Relaxed structures from a DFT study of the reaction Ni(CO)4 → Ni(CO)3* + CO* (dissociative adsorption) on bare Ir(111)

They can include metastable forms and reference structures, such as a clean host or a free molecule. Learned potentials proposed many of the starting structures, and made any amorphous part.

A slab (C4Ir64NiO4), relaxed in r2SCAN+rVV10 with the first 32 atoms held:
73
Lattice="10.8437 0 0 -5.4218 9.3909 0 0 0 27.5" pbc="T T F"
Ir 0 1.565 6
Ir 2.711 1.565 6
Ir 5.422 1.565 6
Ir 8.133 1.565 6
Ir -1.355 3.913 6
Ir 1.355 3.913 6
Ir 4.066 3.913 6
Ir 6.777 3.913 6
Ir -2.711 6.261 6
Ir 0 6.261 6
Ir 2.711 6.261 6
Ir 5.422 6.261 6
Ir -4.066 8.608 6
Ir -1.355 8.608 6
Ir 1.355 8.608 6
Ir 4.066 8.608 6
Ir 1.355 0.783 8.213
Ir 4.066 0.783 8.213
Ir 6.777 0.783 8.213
Ir 9.488 0.783 8.213
Ir 0 3.13 8.213
Ir 2.711 3.13 8.213
Ir 5.422 3.13 8.213
Ir 8.133 3.13 8.213
Ir -1.356 5.478 8.213
Ir 1.355 5.478 8.213
Ir 4.066 5.478 8.213
Ir 6.777 5.478 8.213
Ir -2.711 7.826 8.213
Ir 0 7.826 8.213
Ir 2.711 7.826 8.213
Ir 5.422 7.826 8.213
Ir -0.003 0.025 10.404
Ir 2.702 0.012 10.383
Ir 5.42 0.001 10.378
Ir 8.138 0.013 10.383
Ir 4.05 2.349 10.383
Ir 6.789 2.349 10.383
Ir -1.342 2.358 10.426
Ir 1.338 2.357 10.426
Ir -2.694 4.685 10.404
Ir -0.003 4.678 10.425
Ir 2.688 4.685 10.405
Ir 5.419 4.692 10.38
Ir -4.065 7.047 10.38
Ir -1.351 7.032 10.383
Ir 1.346 7.032 10.383
Ir 4.059 7.047 10.381
Ir 4.1 3.911 12.548
Ir 6.744 3.912 12.549
Ir -2.727 6.29 12.548
Ir 2.727 6.292 12.549
Ir -4.047 8.58 12.548
Ir 4.047 8.578 12.549
Ir 2.75 1.543 12.56
Ir 8.093 1.543 12.559
Ir 5.422 1.558 12.557
Ir 0 6.305 12.558
Ir 5.423 6.26 12.555
Ir -1.349 8.611 12.557
Ir 1.349 8.612 12.558
Ir 0 1.495 12.782
Ir -1.415 3.947 12.776
Ir 1.417 3.947 12.774
C -0.004 1.066 14.633
C -1.77 4.162 14.639
C 1.772 4.163 14.64
Ni 0.006 3.145 14.792
O -2.404 4.531 15.543
O 2.409 4.537 15.54
O -0.009 0.35 15.55
C 0.005 3.133 16.556
O 0.008 3.129 17.691

A slab (C4Ir64NiO4), relaxed in r2SCAN+rVV10 with the first 32 atoms held:
73
Lattice="10.8437 0 0 -5.4218 9.3909 0 0 0 27.5" pbc="T T F"
Ir 0 1.565 6
Ir 2.711 1.565 6
Ir 5.422 1.565 6
Ir 8.133 1.565 6
Ir -1.355 3.913 6
Ir 1.355 3.913 6
Ir 4.066 3.913 6
Ir 6.777 3.913 6
Ir -2.711 6.261 6
Ir 0 6.261 6
Ir 2.711 6.261 6
Ir 5.422 6.261 6
Ir -4.066 8.608 6
Ir -1.355 8.608 6
Ir 1.355 8.608 6
Ir 4.066 8.608 6
Ir 1.355 0.783 8.213
Ir 4.066 0.783 8.213
Ir 6.777 0.783 8.213
Ir 9.488 0.783 8.213
Ir 0 3.13 8.213
Ir 2.711 3.13 8.213
Ir 5.422 3.13 8.213
Ir 8.133 3.13 8.213
Ir -1.356 5.478 8.213
Ir 1.355 5.478 8.213
Ir 4.066 5.478 8.213
Ir 6.777 5.478 8.213
Ir -2.711 7.826 8.213
Ir 0 7.826 8.213
Ir 2.711 7.826 8.213
Ir 5.422 7.826 8.213
Ir 0.006 0.027 10.409
Ir 2.702 0.021 10.403
Ir 5.413 0.005 10.378
Ir 8.137 0.005 10.378
Ir -1.333 2.345 10.406
Ir 1.363 2.343 10.443
Ir 4.044 2.345 10.403
Ir 6.774 2.348 10.381
Ir -2.701 4.69 10.381
Ir 0.014 4.678 10.406
Ir 2.691 4.677 10.409
Ir 5.405 4.691 10.382
Ir -1.357 7.046 10.381
Ir 1.353 7.038 10.378
Ir 4.062 7.045 10.383
Ir -4.07 7.06 10.382
Ir 5.457 1.565 12.548
Ir 8.095 1.566 12.547
Ir -0.02 6.292 12.547
Ir -1.338 8.578 12.548
Ir -1.396 3.937 12.555
Ir 4.103 3.938 12.558
Ir 6.778 3.921 12.557
Ir -2.718 6.256 12.557
Ir 2.727 6.291 12.55
Ir 5.429 6.257 12.558
Ir -4.07 8.564 12.558
Ir 1.356 8.608 12.556
Ir 4.048 8.579 12.55
Ir -0.068 1.521 12.761
Ir 2.774 1.529 12.811
Ir 1.36 3.994 12.76
C 3.222 1.27 14.6
C -0.455 1.377 14.649
C 1.295 4.399 14.65
Ni 1.221 2.426 14.778
O 9.704 1.008 15.518
O 1.276 5.178 15.519
O 3.733 0.974 15.595
C 1.323 2.366 16.534
O 1.375 2.335 17.668

A slab (C4Ir64NiO4), relaxed in r2SCAN+rVV10 with the first 32 atoms held:
73
Lattice="10.8437 0 0 -5.4218 9.3909 0 0 0 27.5" pbc="T T F"
Ir 0 1.565 6
Ir 2.711 1.565 6
Ir 5.422 1.565 6
Ir 8.133 1.565 6
Ir -1.356 3.913 6
Ir 1.356 3.913 6
Ir 4.066 3.913 6
Ir 6.777 3.913 6
Ir -2.711 6.261 6
Ir 0 6.261 6
Ir 2.711 6.261 6
Ir 5.422 6.261 6
Ir -4.066 8.608 6
Ir -1.356 8.608 6
Ir 1.356 8.608 6
Ir 4.066 8.608 6
Ir 1.356 0.783 8.214
Ir 4.066 0.783 8.214
Ir 6.777 0.783 8.214
Ir 9.488 0.783 8.214
Ir 0 3.13 8.214
Ir 2.711 3.13 8.214
Ir 5.422 3.13 8.214
Ir 8.133 3.13 8.214
Ir -1.356 5.478 8.214
Ir 1.356 5.478 8.214
Ir 4.066 5.478 8.214
Ir 6.777 5.478 8.214
Ir -2.711 7.826 8.214
Ir 0 7.826 8.214
Ir 2.711 7.826 8.214
Ir 5.422 7.826 8.214
Ir 2.709 0.001 10.392
Ir 5.42 0.001 10.392
Ir 8.13 0.002 10.392
Ir 10.841 0.001 10.392
Ir -1.357 2.349 10.393
Ir 1.353 2.35 10.393
Ir 6.775 2.349 10.393
Ir 4.064 2.35 10.396
Ir -0.003 4.697 10.392
Ir 2.709 4.696 10.396
Ir 5.419 4.697 10.395
Ir 8.13 4.698 10.391
Ir -4.068 7.045 10.392
Ir -1.358 7.045 10.391
Ir 1.353 7.044 10.391
Ir 4.064 7.044 10.392
Ir 0 1.564 12.569
Ir 2.71 1.563 12.569
Ir 5.424 1.563 12.567
Ir 8.135 1.565 12.569
Ir -1.356 3.912 12.569
Ir 1.353 3.912 12.567
Ir 4.067 3.912 12.583
Ir 6.78 3.913 12.569
Ir -2.709 6.26 12.569
Ir 0.001 6.262 12.568
Ir 2.71 6.263 12.569
Ir 5.423 6.263 12.567
Ir -4.065 8.61 12.569
Ir -1.356 8.607 12.569
Ir 1.357 8.607 12.569
Ir 4.067 8.609 12.569
O 5.51 1.473 15.79
O 1.25 3.918 15.784
O 5.5 6.386 15.795
C 4.952 2.436 16.031
C 2.363 3.923 16.027
C 4.945 5.421 16.034
Ni 4.085 3.926 16.543
C 4.079 3.921 18.34
O 4.075 3.919 19.478

A slab (C4Ir64NiO4), relaxed in r2SCAN+rVV10 with the first 32 atoms held:
73
Lattice="10.8437 0 0 -5.4218 9.3909 0 0 0 27.5" pbc="T T F"
Ir 0 1.565 6
Ir 2.711 1.565 6
Ir 5.422 1.565 6
Ir 8.133 1.565 6
Ir -1.355 3.913 6
Ir 1.355 3.913 6
Ir 4.066 3.913 6
Ir 6.777 3.913 6
Ir -2.711 6.261 6
Ir 0 6.261 6
Ir 2.711 6.261 6
Ir 5.422 6.261 6
Ir -4.066 8.608 6
Ir -1.355 8.608 6
Ir 1.355 8.608 6
Ir 4.066 8.608 6
Ir 1.355 0.783 8.213
Ir 4.066 0.783 8.213
Ir 6.777 0.783 8.213
Ir 9.488 0.783 8.213
Ir 0 3.13 8.213
Ir 2.711 3.13 8.213
Ir 5.422 3.13 8.213
Ir 8.133 3.13 8.213
Ir -1.356 5.478 8.213
Ir 1.355 5.478 8.213
Ir 4.066 5.478 8.213
Ir 6.777 5.478 8.213
Ir -2.711 7.826 8.213
Ir 0 7.826 8.213
Ir 2.711 7.826 8.213
Ir 5.422 7.826 8.213
Ir -0.003 0.02 10.407
Ir 2.708 0.014 10.386
Ir 5.419 0.002 10.384
Ir 8.127 0.012 10.381
Ir -1.338 2.343 10.411
Ir 1.355 2.347 10.41
Ir 4.052 2.343 10.386
Ir 6.781 2.342 10.38
Ir -2.704 4.691 10.386
Ir 0.014 4.682 10.411
Ir 2.692 4.688 10.407
Ir 5.409 4.695 10.381
Ir -1.349 7.042 10.38
Ir 1.342 7.043 10.381
Ir 4.059 7.048 10.387
Ir -4.072 7.054 10.381
Ir 2.727 1.556 12.554
Ir 5.422 1.607 12.627
Ir 8.125 1.582 12.553
Ir -1.392 3.934 12.56
Ir 4.095 3.921 12.561
Ir 6.769 3.92 12.56
Ir -2.721 6.265 12.56
Ir -0.019 6.258 12.553
Ir 2.722 6.29 12.555
Ir 5.425 6.259 12.559
Ir -4.059 8.579 12.561
Ir -1.391 8.588 12.628
Ir 1.376 8.597 12.638
Ir 4.047 8.583 12.555
Ir -0.049 1.533 12.782
Ir 1.358 3.971 12.778
C -0.004 9.39 14.005
Ni 1.552 2.239 14.643
C -0.251 1.364 14.686
C 1.41 4.224 14.688
O 5.389 0.02 15.19
O 1.38 4.879 15.648
O 10.018 1.071 15.653
C 2.355 1.777 16.144
O 2.919 1.456 17.077

A slab (C4Ir64NiO4), relaxed in r2SCAN+rVV10 with the first 32 atoms held:
73
Lattice="10.8437 0 0 -5.4218 9.3909 0 0 0 27.5" pbc="T T F"
Ir 0 1.565 6
Ir 2.711 1.565 6
Ir 5.422 1.565 6
Ir 8.133 1.565 6
Ir -1.355 3.913 6
Ir 1.355 3.913 6
Ir 4.066 3.913 6
Ir 6.777 3.913 6
Ir -2.711 6.261 6
Ir 0 6.261 6
Ir 2.711 6.261 6
Ir 5.422 6.261 6
Ir -4.066 8.608 6
Ir -1.355 8.608 6
Ir 1.355 8.608 6
Ir 4.066 8.608 6
Ir 1.355 0.783 8.213
Ir 4.066 0.783 8.213
Ir 6.777 0.783 8.213
Ir 9.488 0.783 8.213
Ir 0 3.13 8.213
Ir 2.711 3.13 8.213
Ir 5.422 3.13 8.213
Ir 8.133 3.13 8.213
Ir -1.356 5.478 8.213
Ir 1.355 5.478 8.213
Ir 4.066 5.478 8.213
Ir 6.777 5.478 8.213
Ir -2.711 7.826 8.213
Ir 0 7.826 8.213
Ir 2.711 7.826 8.213
Ir 5.422 7.826 8.213
Ir 2.71 0.011 10.381
Ir 5.424 0.003 10.386
Ir 8.14 0 10.381
Ir -1.356 2.348 10.384
Ir 1.355 2.363 10.384
Ir 4.064 2.367 10.407
Ir 6.78 2.359 10.383
Ir 0.01 4.692 10.384
Ir 2.709 4.696 10.412
Ir 5.4 4.689 10.41
Ir 8.124 4.689 10.381
Ir -1.349 7.043 10.381
Ir 1.37 7.035 10.408
Ir 4.047 7.031 10.41
Ir 6.764 7.038 10.386
Ir 5.41 9.39 10.381
Ir 0.034 1.546 12.629
Ir 2.702 1.534 12.561
Ir 5.44 1.543 12.555
Ir 8.111 1.552 12.639
Ir 1.337 3.902 12.553
Ir 6.786 3.929 12.553
Ir -1.354 3.954 12.629
Ir -2.702 6.269 12.56
Ir -0.03 6.267 12.56
Ir 5.459 6.283 12.561
Ir -4.054 8.612 12.561
Ir -1.356 8.607 12.56
Ir 1.344 8.636 12.554
Ir 4.086 8.608 12.553
Ir 4.119 3.884 12.782
Ir 2.713 6.318 12.78
C 9.483 2.348 14.006
Ni 2.512 4.581 14.643
C 4.309 3.71 14.689
C 2.658 6.573 14.686
O -1.332 2.366 15.191
O 4.883 3.412 15.655
O 2.688 7.22 15.652
C 1.718 4.123 16.149
O 1.16 3.8 17.085

A slab (C4Ir64NiO4), relaxed in r2SCAN+rVV10 with the first 32 atoms held:
73
Lattice="10.8437 0 0 -5.4218 9.3909 0 0 0 27.5" pbc="T T F"
Ir 0 1.565 6
Ir 2.711 1.565 6
Ir 5.422 1.565 6
Ir 8.133 1.565 6
Ir -1.355 3.913 6
Ir 1.355 3.913 6
Ir 4.066 3.913 6
Ir 6.777 3.913 6
Ir -2.711 6.261 6
Ir 0 6.261 6
Ir 2.711 6.261 6
Ir 5.422 6.261 6
Ir -4.066 8.608 6
Ir -1.355 8.608 6
Ir 1.355 8.608 6
Ir 4.066 8.608 6
Ir 1.355 0.783 8.213
Ir 4.066 0.783 8.213
Ir 6.777 0.783 8.213
Ir 9.488 0.783 8.213
Ir 0 3.13 8.213
Ir 2.711 3.13 8.213
Ir 5.422 3.13 8.213
Ir 8.133 3.13 8.213
Ir -1.356 5.478 8.213
Ir 1.355 5.478 8.213
Ir 4.066 5.478 8.213
Ir 6.777 5.478 8.213
Ir -2.711 7.826 8.213
Ir 0 7.826 8.213
Ir 2.711 7.826 8.213
Ir 5.422 7.826 8.213
Ir 0.003 0.019 10.412
Ir 2.703 0.018 10.413
Ir -1.339 2.343 10.407
Ir 4.046 2.343 10.406
Ir 6.775 2.349 10.383
Ir 1.354 2.355 10.412
Ir -2.704 4.692 10.383
Ir 0.007 4.693 10.389
Ir 2.698 4.693 10.389
Ir 5.408 4.692 10.384
Ir 1.354 7.039 10.391
Ir -4.069 7.056 10.39
Ir -1.357 7.051 10.377
Ir 4.064 7.051 10.377
Ir -0.007 9.387 10.385
Ir 2.713 9.388 10.385
Ir 5.445 1.567 12.552
Ir 8.109 1.569 12.553
Ir -1.381 3.926 12.564
Ir 1.355 3.906 12.554
Ir 4.094 3.927 12.565
Ir 6.778 3.916 12.56
Ir -2.702 6.248 12.559
Ir 5.413 6.248 12.56
Ir -4.067 8.559 12.562
Ir -1.342 8.58 12.555
Ir 1.356 8.649 12.568
Ir 4.053 8.58 12.555
Ir -0.015 6.25 12.672
Ir 2.726 6.25 12.673
Ir -0.051 1.523 12.778
Ir 2.764 1.523 12.779
C 1.356 6.377 14.163
C -0.297 1.42 14.687
C 3.009 1.423 14.69
Ni 1.356 2.524 14.657
O 1.352 6.448 15.335
O 3.572 1.055 15.638
O 9.985 1.052 15.637
C 1.355 3.332 16.224
O 1.352 3.874 17.222

A slab (C4Ir64NiO4), relaxed in r2SCAN+rVV10 with the first 32 atoms held:
73
Lattice="10.8437 0 0 -5.4218 9.3909 0 0 0 27.5" pbc="T T F"
Ir 0 1.565 6
Ir 2.711 1.565 6
Ir 5.422 1.565 6
Ir 8.133 1.565 6
Ir -1.356 3.913 6
Ir 1.356 3.913 6
Ir 4.066 3.913 6
Ir 6.777 3.913 6
Ir -2.711 6.261 6
Ir 0 6.261 6
Ir 2.711 6.261 6
Ir 5.422 6.261 6
Ir -4.066 8.608 6
Ir -1.356 8.608 6
Ir 1.356 8.608 6
Ir 4.066 8.608 6
Ir 1.356 0.783 8.214
Ir 4.066 0.783 8.214
Ir 6.777 0.783 8.214
Ir 9.488 0.783 8.214
Ir 0 3.13 8.214
Ir 2.711 3.13 8.214
Ir 5.422 3.13 8.214
Ir 8.133 3.13 8.214
Ir -1.356 5.478 8.214
Ir 1.356 5.478 8.214
Ir 4.066 5.478 8.214
Ir 6.777 5.478 8.214
Ir -2.711 7.826 8.214
Ir 0 7.826 8.214
Ir 2.711 7.826 8.214
Ir 5.422 7.826 8.214
Ir 0.018 0.012 10.41
Ir 2.699 0.006 10.415
Ir 5.41 0.004 10.382
Ir -1.345 2.348 10.378
Ir 4.04 2.34 10.412
Ir 6.77 2.346 10.379
Ir 1.356 2.35 10.436
Ir -2.708 4.699 10.382
Ir 0.01 4.688 10.395
Ir 2.695 4.681 10.402
Ir 5.408 4.694 10.391
Ir -1.359 7.047 10.386
Ir 1.355 7.036 10.381
Ir 4.066 7.045 10.387
Ir -4.068 7.066 10.404
Ir 2.718 9.39 10.383
Ir -0.045 1.573 12.575
Ir 5.464 1.561 12.556
Ir 8.135 1.566 12.557
Ir -1.378 3.902 12.555
Ir 4.1 3.929 12.558
Ir 6.787 3.908 12.558
Ir -2.693 6.23 12.554
Ir 5.412 6.234 12.553
Ir -0.005 6.285 12.552
Ir 2.72 6.287 12.559
Ir -1.317 8.585 12.554
Ir 1.362 8.612 12.558
Ir 4.037 8.602 12.561
Ir 2.775 1.575 12.774
Ir 1.345 3.956 12.803
Ir -4.073 8.542 12.762
Ni 1.172 0.848 14.644
C 1.283 4.179 14.621
C 3.03 1.599 14.679
C -4.101 8.264 14.67
O 3.641 1.797 15.649
O -4.058 7.596 15.622
O 1.245 4.335 15.758
C 0.44 1.27 16.194
O -0.088 1.553 17.161
